Relaxed structures: C2/c LuNbO4(010) on Fm-3m BaS(100)

4 cells of LuNbO4(010) on 5 of BaS(100), with [101] along [01-3]; the film is strained by +3.0% and −4.2% in the plane and +0.7% along its normal. The learned potential PET-MAD placed the film on the substrate, for up to three pairs of terminations. DFT then relaxed up to 6 Å on each side of the interface, with the rest of the substrate held and the rest of the film rigid, and the same atoms of each slab alone.

The interface (30 Ba, 32 Lu, 32 Nb, 128 O and 30 S atoms), relaxed in r2SCAN+rVV10:
252
Lattice="4.517 9.034 0 -9.034 4.517 0 0 0 53.76" pbc="T T F"
Ba -2.255 2.259 7.205
S -9.032 4.519 7.211
S -4.515 4.519 7.211
S 0.002 4.519 7.211
Ba -6.772 6.776 7.205
Ba -2.255 6.776 7.205
Ba 2.262 6.776 7.205
S -4.515 9.036 7.211
S 0.002 9.036 7.211
Ba -2.255 11.293 7.205
S -2.257 2.264 10.336
Ba -9.03 4.521 10.345
Ba -4.513 4.521 10.345
Ba 0.004 4.521 10.345
S -6.774 6.781 10.336
S -2.257 6.781 10.336
S 2.26 6.781 10.336
Ba -4.513 9.038 10.345
Ba 0.004 9.038 10.345
S -2.257 11.298 10.336
S 0 0 13.553
Ba -2.259 2.259 13.553
S -4.517 4.517 13.553
S 0 4.517 13.553
Ba -6.775 6.776 13.553
Ba -2.259 6.776 13.553
Ba 2.259 6.776 13.553
S -4.517 9.034 13.553
S 0 9.034 13.553
Ba -2.258 11.293 13.553
Ba 0 0 16.747
S -2.259 2.259 16.747
Ba -4.517 4.517 16.747
Ba 0 4.517 16.747
S -6.775 6.776 16.747
S -2.259 6.776 16.747
S 2.259 6.776 16.747
Ba -4.517 9.034 16.747
Ba 0 9.034 16.747
S -2.258 11.293 16.747
S -9.018 4.513 19.901
Ba -6.775 6.776 19.942
Ba 2.212 6.766 19.937
S -4.535 9.04 19.899
S 0.001 9.035 19.938
Ba -2.212 11.302 19.934
Ba -2.272 2.246 19.966
S -0.005 4.473 20.014
S -4.513 4.556 20.022
Ba -2.245 6.785 19.95
Ba -4.485 9.19 22.996
Ba -4.54 13.394 23.001
S -2.184 2.046 23.111
S 2.206 6.66 23.069
S -2.321 6.961 23.062
S -2.203 11.408 23.061
Ba -0.004 9.029 23.188
Ba -0.084 4.463 23.253
Ba -4.443 4.583 23.268
S -6.775 6.79 23.36
O 1.38 4.003 25.592
O -5.96 5.056 25.597
O 3.983 8.311 25.635
O -4.044 9.796 25.64
O 0.451 7.677 25.735
O -0.513 10.421 25.736
O -1.55 3.293 25.751
O -3.055 5.825 25.753
Nb -6.804 6.79 25.926
Lu -1.153 1.267 26.575
Lu -3.447 7.83 26.613
Nb -4.555 11.314 26.564
Lu -5.673 3.31 26.697
Lu 1.086 5.751 26.693
Nb -2.303 4.557 26.815
Nb -0.032 9.049 26.848
O -8.166 6.096 27.026
O -5.465 7.487 27.056
O -3.785 3.69 27.649
O -0.805 5.395 27.646
O 2.984 6.224 27.569
O -1.62 8.32 27.643
O 1.555 9.791 27.632
O -3.056 11.875 27.571
O -1.384 2.745 28.34
O -3.201 6.325 28.348
O 3.749 8.726 28.317
O -3.82 9.376 28.328
O 1.397 4.243 28.381
O -5.992 4.826 28.383
O 0.752 7.385 28.382
O -0.818 10.723 28.384
Lu -3.394 2.256 29.334
Nb 0.016 3.482 29.337
Lu -7.907 4.501 29.292
Nb -4.61 5.586 29.337
Lu -1.189 6.817 29.338
Nb 2.298 7.995 29.267
Lu -5.72 9.083 29.293
Nb -2.363 10.111 29.271
O 0.744 1.981 30.199
O -5.334 7.087 30.2
O -3.819 4.224 30.342
O -0.774 4.845 30.34
O 2.96 6.531 30.254
O -1.609 8.77 30.331
O 1.538 9.335 30.326
O -3.032 11.573 30.255
O -1.902 2.551 31.021
O 1.829 4.26 31.02
O -6.419 4.81 31.021
O -2.688 6.519 31.02
O 0.356 7.068 31.021
O 4.087 8.777 31.02
O -4.161 9.327 31.021
O -0.43 11.036 31.02
Nb -1.162 1.149 32.011
Nb -5.679 3.408 32.011
Lu -2.291 4.537 32
Nb 1.097 5.666 32.011
Lu -6.808 6.796 32
Nb -3.42 7.925 32.011
Lu -0.032 9.054 32
Lu -4.549 11.313 32
O 0.254 1.885 32.989
O -4.263 4.143 32.989
O -0.321 4.935 32.992
O 2.512 6.402 32.989
O -4.838 7.194 32.992
O -2.005 8.66 32.989
O 1.938 9.452 32.992
O -2.579 11.711 32.992
O -2.006 3.013 33.72
O -6.523 5.272 33.72
O -2.579 6.066 33.717
O 0.253 7.53 33.72
O -7.096 8.325 33.717
O -4.264 9.789 33.72
O -0.32 10.583 33.717
O -4.837 12.842 33.717
Nb -3.421 2.278 34.699
Lu -0.033 3.409 34.709
Nb -7.938 4.537 34.699
Lu -4.55 5.667 34.709
Nb -1.162 6.795 34.699
Lu 2.225 7.926 34.709
Nb -5.679 9.054 34.699
Lu -2.292 10.184 34.709
O 0.355 1.423 35.686
O -4.162 3.682 35.686
O -0.429 5.389 35.689
O 2.614 5.94 35.686
O -4.946 7.647 35.689
O -1.904 8.199 35.686
O 1.829 9.906 35.689
O -2.688 12.164 35.689
O -1.559 3.131 36.414
O 1.485 3.681 36.415
O -6.076 5.389 36.414
O -3.032 5.939 36.415
O 0.699 7.648 36.414
O 3.744 8.198 36.415
O -3.818 9.906 36.414
O -0.773 10.456 36.415
Lu -1.162 1.149 37.394
Lu -5.679 3.408 37.394
Nb -2.291 4.537 37.406
Lu 1.097 5.667 37.394
Nb -6.808 6.795 37.406
Lu -3.42 7.925 37.394
Nb -0.033 9.054 37.406
Nb -4.549 11.312 37.406
O -3.708 3.806 38.386
O -0.876 5.272 38.383
O -8.226 6.065 38.386
O -5.393 7.531 38.383
O -1.45 8.323 38.386
O 1.383 9.79 38.383
O -5.967 10.582 38.386
O -3.134 12.048 38.383
O -1.45 2.679 39.111
O 1.382 4.143 39.114
O -5.967 4.937 39.111
O -3.135 6.401 39.114
O 0.809 7.196 39.111
O 3.64 8.659 39.114
O -3.708 9.454 39.111
O -0.877 10.918 39.114
Lu -3.421 2.279 40.103
Nb -0.033 3.407 40.094
Lu -7.938 4.538 40.103
Nb -4.55 5.666 40.094
Lu -1.162 6.796 40.103
Nb 2.226 7.924 40.094
Lu -5.679 9.055 40.103
Nb -2.291 10.183 40.094
O 0.7 2.001 41.084
O -3.817 4.259 41.084
O -0.774 4.811 41.081
O 2.959 6.518 41.084
O -5.291 7.07 41.081
O -1.558 8.776 41.084
O 1.484 9.328 41.081
O -3.033 11.587 41.081
O -1.883 2.555 41.835
O 1.809 4.255 41.834
O -6.4 4.813 41.835
O -2.708 6.513 41.834
O 0.375 7.072 41.835
O 4.068 8.772 41.834
O -4.142 9.33 41.835
O -0.449 11.03 41.834
Nb -1.161 1.149 42.832
Nb -5.678 3.407 42.832
Lu -2.291 4.537 42.812
Nb 1.097 5.666 42.832
Lu -6.808 6.796 42.812
Nb -3.42 7.924 42.832
Lu -0.032 9.054 42.812
Lu -4.549 11.313 42.812
O 0.296 1.824 43.789
O -4.221 4.082 43.789
O -0.361 4.987 43.785
O 2.554 6.341 43.789
O -4.878 7.245 43.785
O -1.963 8.599 43.789
O 1.898 9.504 43.785
O -2.619 11.763 43.785
O -1.915 2.981 44.574
O 1.849 3.833 44.575
O -6.433 5.239 44.574
O -2.668 6.092 44.575
O 0.343 7.498 44.574
O 4.107 8.35 44.575
O -4.174 9.756 44.574
O -0.41 10.609 44.575
Nb -3.422 2.282 45.499
Lu -0.036 3.41 45.492
Nb -7.939 4.54 45.499
Lu -4.553 5.669 45.492
Nb -1.164 6.799 45.499
Lu 2.223 7.927 45.492
Nb -5.681 9.057 45.499
Lu -2.294 10.186 45.492
O 0.517 1.473 46.472
O -4 3.732 46.472
O -0.582 5.349 46.469
O 2.776 5.99 46.472
O -5.099 7.608 46.469
O -1.741 8.249 46.472
O 1.677 9.866 46.469
O -2.84 12.125 46.469

The strained slab of C2/c LuNbO4(010) alone (32 Lu, 32 Nb and 128 O atoms), relaxed in r2SCAN+rVV10:
192
Lattice="4.517 9.034 0 -9.034 4.517 0 0 0 34.56" pbc="T T F"
O -1.712 3.09 6.923
O 1.635 3.721 6.922
O -6.227 5.34 6.921
O -2.884 5.989 6.921
O 0.549 7.598 6.921
O 3.892 8.247 6.921
O -3.97 9.865 6.923
O -0.623 10.497 6.922
Lu -1.168 1.151 7.907
Lu -5.684 3.402 7.907
Nb -2.299 4.54 7.884
Lu 1.092 5.66 7.907
Nb -6.812 6.789 7.884
Lu -3.427 7.927 7.907
Nb -0.037 9.047 7.884
Nb -4.557 11.315 7.884
O 0.708 1.564 8.801
O -3.809 3.823 8.801
O -0.785 5.247 8.801
O 2.966 6.082 8.801
O -5.301 7.504 8.8
O -1.55 8.339 8.801
O 1.475 9.763 8.8
O -3.043 12.022 8.801
O -1.495 2.724 9.58
O 1.419 4.085 9.579
O -6.013 4.984 9.578
O -3.097 6.342 9.578
O 0.762 7.243 9.578
O 3.678 8.6 9.578
O -3.754 9.499 9.58
O -0.839 10.861 9.579
Lu -3.426 2.276 10.538
Nb -0.038 3.405 10.539
Lu -7.943 4.534 10.538
Nb -4.555 5.663 10.538
Lu -1.168 6.793 10.538
Nb 2.22 7.922 10.538
Lu -5.685 9.051 10.538
Nb -2.296 10.181 10.539
O 0.685 1.987 11.522
O -3.832 4.245 11.521
O -0.766 4.822 11.52
O 2.943 6.504 11.521
O -5.282 7.08 11.52
O -1.573 8.762 11.522
O 1.493 9.339 11.52
O -3.024 11.597 11.52
O -1.907 2.55 12.25
O 1.825 4.258 12.248
O -6.423 4.808 12.25
O -2.692 6.517 12.248
O 0.352 7.067 12.25
O 4.083 8.775 12.248
O -4.165 9.325 12.25
O -0.434 11.034 12.248
Nb -1.166 1.148 13.24
Nb -5.683 3.406 13.24
Lu -2.295 4.536 13.229
Nb 1.093 5.665 13.24
Lu -6.812 6.794 13.229
Nb -3.424 7.923 13.24
Lu -0.036 9.053 13.229
Lu -4.553 11.311 13.229
O 0.249 1.883 14.218
O -4.268 4.142 14.218
O -0.325 4.934 14.22
O 2.508 6.4 14.218
O -4.842 7.192 14.22
O -2.009 8.659 14.218
O 1.934 9.451 14.22
O -2.583 11.709 14.22
O -2.01 3.012 14.949
O -6.527 5.27 14.949
O -2.583 6.065 14.945
O 0.249 7.529 14.949
O -7.1 8.323 14.945
O -4.268 9.787 14.949
O -0.325 10.582 14.945
O -4.842 12.84 14.945
Nb -3.425 2.277 15.928
Lu -0.037 3.407 15.938
Nb -7.942 4.535 15.928
Lu -4.554 5.665 15.938
Nb -1.166 6.794 15.928
Lu 2.221 7.924 15.938
Nb -5.683 9.052 15.928
Lu -2.296 10.182 15.938
O 0.351 1.422 16.916
O -4.166 3.68 16.916
O -0.433 5.387 16.918
O 2.609 5.939 16.916
O -4.95 7.645 16.918
O -1.908 8.197 16.916
O 1.825 9.904 16.918
O -2.692 12.162 16.918
O -1.563 3.129 17.643
O 1.481 3.679 17.644
O -6.08 5.388 17.643
O -3.036 5.938 17.644
O 0.695 7.646 17.643
O 3.74 8.196 17.644
O -3.822 9.905 17.643
O -0.777 10.455 17.644
Lu -1.166 1.148 18.623
Lu -5.683 3.406 18.623
Nb -2.295 4.535 18.635
Lu 1.093 5.665 18.623
Nb -6.812 6.794 18.635
Lu -3.424 7.923 18.623
Nb -0.037 9.052 18.635
Nb -4.554 11.311 18.635
O -3.713 3.805 19.615
O -0.88 5.271 19.612
O -8.23 6.063 19.615
O -5.397 7.529 19.612
O -1.454 8.322 19.615
O 1.379 9.788 19.612
O -5.971 10.58 19.615
O -3.138 12.046 19.612
O -1.454 2.677 20.34
O 1.378 4.141 20.343
O -5.971 4.936 20.34
O -3.139 6.399 20.343
O 0.805 7.194 20.34
O 3.636 8.658 20.343
O -3.712 9.453 20.34
O -0.881 10.916 20.343
Lu -3.425 2.278 21.332
Nb -0.037 3.406 21.323
Lu -7.942 4.536 21.332
Nb -4.554 5.664 21.323
Lu -1.167 6.795 21.332
Nb 2.221 7.923 21.323
Lu -5.683 9.053 21.332
Nb -2.296 10.181 21.323
O 0.696 1.999 22.313
O -3.821 4.258 22.313
O -0.778 4.81 22.31
O 2.954 6.516 22.313
O -5.295 7.068 22.31
O -1.562 8.775 22.313
O 1.48 9.327 22.31
O -3.037 11.585 22.31
O -1.887 2.553 23.064
O 1.805 4.253 23.063
O -6.404 4.812 23.064
O -2.712 6.512 23.063
O 0.371 7.07 23.064
O 4.064 8.77 23.063
O -4.146 9.329 23.064
O -0.454 11.029 23.063
Lu -2.295 4.536 24.041
Lu -6.812 6.794 24.041
Lu -0.036 9.053 24.041
Lu -4.553 11.311 24.041
Nb -1.166 1.147 24.061
Nb -5.683 3.406 24.061
Nb 1.093 5.664 24.061
Nb -3.424 7.923 24.061
O 0.292 1.822 25.017
O -4.225 4.081 25.017
O -0.365 4.985 25.014
O 2.55 6.339 25.017
O -4.882 7.244 25.014
O -1.967 8.598 25.017
O 1.894 9.502 25.014
O -2.623 11.761 25.014
O -1.92 2.979 25.803
O 1.845 3.832 25.804
O -6.437 5.238 25.803
O -2.672 6.09 25.804
O 0.339 7.496 25.803
O 4.103 8.349 25.804
O -4.178 9.755 25.803
O -0.414 10.607 25.804
Nb -3.426 2.28 26.728
Lu -0.04 3.409 26.72
Nb -7.943 4.539 26.728
Lu -4.557 5.667 26.72
Nb -1.168 6.797 26.728
Lu 2.219 7.926 26.72
Nb -5.685 9.056 26.728
Lu -2.298 10.184 26.72
O 0.513 1.472 27.701
O -4.004 3.73 27.701
O -0.586 5.348 27.698
O 2.772 5.989 27.701
O -5.103 7.606 27.698
O -1.745 8.247 27.701
O 1.673 9.865 27.698
O -2.844 12.123 27.698
